Relaxed structures: P63/mmc InSe(0001) on P-421m BaTe3(100)

8 cells of InSe(0001) on 3 of BaTe3(100), with [11-20] along [010]; the film is strained by −1.0% and −4.8% in the plane and +1.8% along its normal. The learned potential PET-MAD placed the film on the substrate, for up to three pairs of terminations. DFT then relaxed up to 6 Å on each side of the interface, with the rest of the substrate held and the rest of the film rigid, and the same atoms of each slab alone.

The interface (18 Ba, 48 In, 48 Se and 54 Te atoms), relaxed in r2SCAN+rVV10:
168
Lattice="0 7.9709 0 -13.2792 0 0 0 0 64" pbc="T T F"
Te -11.101 1.982 7.513
Te -6.675 1.982 7.513
Te -2.248 1.982 7.513
Te -9.348 0.34 8.95
Te -4.922 0.34 8.95
Te -0.496 0.34 8.95
Ba -13.275 3.974 9.513
Ba -8.849 3.974 9.513
Ba -4.423 3.974 9.513
Te -11.026 6.573 10.573
Te -6.599 6.573 10.573
Te -2.173 6.573 10.573
Te -11.057 2.357 11.639
Te -6.63 2.357 11.639
Te -2.204 2.357 11.639
Ba -8.853 0 13.188
Ba -4.426 0 13.188
Ba 0 0 13.188
Te -12.742 3.985 13.188
Te -8.316 3.985 13.188
Te -3.889 3.985 13.188
Te -11.082 5.586 14.789
Te -6.655 5.586 14.789
Te -2.229 5.586 14.789
Te -11.05 1.601 15.573
Te -6.624 1.601 15.573
Te -2.197 1.601 15.573
Te -9.39 0 17.174
Te -4.964 0 17.174
Te -0.537 0 17.174
Ba -8.853 3.985 17.174
Ba -4.426 3.985 17.174
Ba 0 3.985 17.174
Te -11.05 6.37 18.774
Te -6.624 6.37 18.774
Te -2.197 6.37 18.774
Te -11.082 2.385 19.558
Te -6.655 2.385 19.558
Te -2.229 2.385 19.558
Ba -8.853 0 21.159
Ba -4.426 0 21.159
Ba 0 0 21.159
Te -12.742 3.985 21.159
Te -8.316 3.985 21.159
Te -3.889 3.985 21.159
Te -11.082 5.586 22.76
Te -6.655 5.586 22.76
Te -2.229 5.586 22.76
Te -11.05 1.601 23.544
Te -6.624 1.601 23.544
Te -2.197 1.601 23.544
Te -9.39 0 25.145
Te -4.964 0 25.145
Te -0.537 0 25.145
Ba -8.853 3.985 25.145
Ba -4.426 3.985 25.145
Ba 0 3.985 25.145
Te -6.64 6.349 26.684
Te -11.078 6.361 26.684
Te -2.21 6.355 26.703
Te -11.159 2.536 27.688
Te -6.646 2.549 27.68
Te -2.236 2.564 27.76
Ba -8.842 0.025 28.803
Ba -4.451 7.95 28.858
Ba -0.001 7.915 28.881
Te -8.45 4.257 29.175
Te -12.788 4.242 29.32
Te -3.949 4.264 29.332
Te -10.89 5.803 30.668
Te -6.721 5.836 30.7
Te -2.253 5.955 30.784
Se -12.223 1.907 33.816
Se -5.598 1.907 33.815
Se -8.906 3.907 33.802
Se -8.919 7.883 33.807
Se -2.264 3.87 33.855
Se -12.282 5.897 33.904
Se -5.536 5.916 33.916
Se -2.258 7.914 33.862
In -7.838 5.893 35.149
In -7.854 1.914 35.151
In -1.173 1.915 35.202
In -11.145 3.895 35.159
In -4.504 3.87 35.187
In -1.252 5.886 35.202
In -11.162 7.894 35.173
In -4.503 7.935 35.206
In -7.842 1.908 37.947
In -11.161 3.899 37.949
In -7.847 5.896 37.945
In -1.197 1.909 37.967
In -4.522 3.897 37.961
In -1.212 5.895 37.967
In -11.161 7.891 37.956
In -4.519 7.896 37.97
Se -12.231 1.91 39.287
Se -5.591 1.91 39.287
Se -8.911 3.902 39.287
Se -2.272 3.902 39.287
Se -12.231 5.895 39.287
Se -5.591 5.895 39.287
Se -8.911 7.888 39.287
Se -2.272 7.888 39.287
Se -7.851 1.909 42.45
Se -1.211 1.909 42.45
Se -11.171 3.902 42.45
Se -4.531 3.902 42.45
Se -7.851 5.895 42.45
Se -1.211 5.895 42.45
Se -11.171 7.888 42.45
Se -4.531 7.888 42.45
In -12.243 1.909 43.781
In -5.603 1.909 43.781
In -8.923 3.902 43.781
In -2.283 3.902 43.781
In -12.243 5.895 43.781
In -5.603 5.895 43.781
In -8.923 7.888 43.781
In -2.283 7.888 43.781
In -12.239 1.913 46.566
In -5.6 1.913 46.566
In -8.919 3.906 46.566
In -2.28 3.906 46.566
In -12.239 5.899 46.566
In -5.6 5.899 46.566
In -8.919 7.891 46.566
In -2.28 7.891 46.566
Se -7.848 1.913 47.895
Se -1.208 1.913 47.895
Se -11.168 3.906 47.895
Se -4.528 3.906 47.895
Se -7.848 5.899 47.895
Se -1.208 5.899 47.895
Se -11.168 7.892 47.895
Se -4.528 7.892 47.895
Se -12.229 1.914 51.062
Se -5.589 1.914 51.062
Se -8.909 3.906 51.062
Se -2.269 3.906 51.062
Se -12.229 5.899 51.062
Se -5.589 5.899 51.062
Se -8.909 7.892 51.062
Se -2.269 7.892 51.062
In -7.837 1.913 52.392
In -1.198 1.913 52.392
In -11.157 3.906 52.392
In -4.517 3.906 52.392
In -7.837 5.899 52.392
In -1.198 5.899 52.392
In -11.157 7.892 52.392
In -4.517 7.892 52.392
In -7.844 1.908 55.173
In -1.204 1.908 55.173
In -11.164 3.9 55.173
In -4.524 3.9 55.173
In -7.844 5.893 55.173
In -1.204 5.893 55.173
In -11.164 7.886 55.173
In -4.524 7.886 55.173
Se -12.235 1.906 56.504
Se -5.596 1.906 56.504
Se -8.916 3.899 56.504
Se -2.276 3.899 56.504
Se -12.235 5.892 56.504
Se -5.596 5.892 56.504
Se -8.916 7.885 56.504
Se -2.276 7.885 56.504

The strained slab of P63/mmc InSe(0001) alone (48 In and 48 Se atoms), relaxed in r2SCAN+rVV10:
96
Lattice="0 7.9709 0 -13.2792 0 0 0 0 35.84" pbc="T T F"
Se -12.233 1.906 6.592
Se -5.593 1.905 6.591
Se -8.914 3.897 6.591
Se -2.275 3.897 6.592
Se -12.234 5.892 6.592
Se -5.594 5.891 6.592
Se -8.914 7.883 6.591
Se -2.274 7.883 6.592
In -7.844 1.904 7.922
In -1.203 1.905 7.922
In -11.163 3.898 7.922
In -4.523 3.898 7.922
In -7.844 5.89 7.921
In -1.203 5.89 7.922
In -11.163 7.883 7.922
In -4.523 7.883 7.922
In -7.844 1.908 10.704
In -1.204 1.908 10.703
In -11.164 3.901 10.704
In -4.524 3.9 10.703
In -7.845 5.893 10.703
In -1.204 5.893 10.703
In -11.164 7.886 10.703
In -4.524 7.886 10.704
Se -12.234 1.908 12.031
Se -5.595 1.908 12.031
Se -8.914 3.9 12.031
Se -2.275 3.9 12.031
Se -12.234 5.893 12.031
Se -5.595 5.893 12.031
Se -8.914 7.886 12.031
Se -2.275 7.886 12.031
Se -7.854 1.907 15.194
Se -1.214 1.907 15.194
Se -11.174 3.9 15.194
Se -4.534 3.9 15.194
Se -7.854 5.893 15.194
Se -1.214 5.893 15.194
Se -11.174 7.886 15.194
Se -4.534 7.886 15.194
In -12.246 1.907 16.525
In -5.606 1.907 16.525
In -8.926 3.9 16.525
In -2.286 3.9 16.525
In -12.246 5.893 16.525
In -5.606 5.893 16.525
In -8.926 7.886 16.525
In -2.286 7.886 16.525
In -12.242 1.911 19.311
In -5.603 1.911 19.311
In -8.923 3.904 19.311
In -2.283 3.904 19.311
In -12.242 5.897 19.311
In -5.603 5.897 19.311
In -8.923 7.889 19.311
In -2.283 7.889 19.311
Se -7.851 1.911 20.64
Se -1.212 1.911 20.64
Se -11.171 3.904 20.64
Se -4.532 3.904 20.64
Se -7.851 5.897 20.64
Se -1.212 5.897 20.64
Se -11.171 7.89 20.64
Se -4.532 7.89 20.64
Se -12.232 1.912 23.807
Se -5.592 1.912 23.807
Se -8.912 3.904 23.807
Se -2.272 3.904 23.807
Se -12.232 5.897 23.807
Se -5.592 5.897 23.807
Se -8.912 7.89 23.807
Se -2.272 7.89 23.807
In -7.84 1.911 25.136
In -1.201 1.911 25.136
In -11.16 3.904 25.136
In -4.521 3.904 25.136
In -7.84 5.897 25.136
In -1.201 5.897 25.136
In -11.16 7.89 25.136
In -4.521 7.89 25.136
In -7.847 1.906 27.918
In -1.207 1.906 27.918
In -11.167 3.898 27.918
In -4.527 3.898 27.918
In -7.847 5.891 27.918
In -1.207 5.891 27.918
In -11.167 7.884 27.918
In -4.527 7.884 27.918
Se -12.239 1.904 29.249
Se -5.599 1.904 29.249
Se -8.919 3.897 29.249
Se -2.279 3.897 29.249
Se -12.239 5.89 29.249
Se -5.599 5.89 29.249
Se -8.919 7.883 29.249
Se -2.279 7.883 29.249
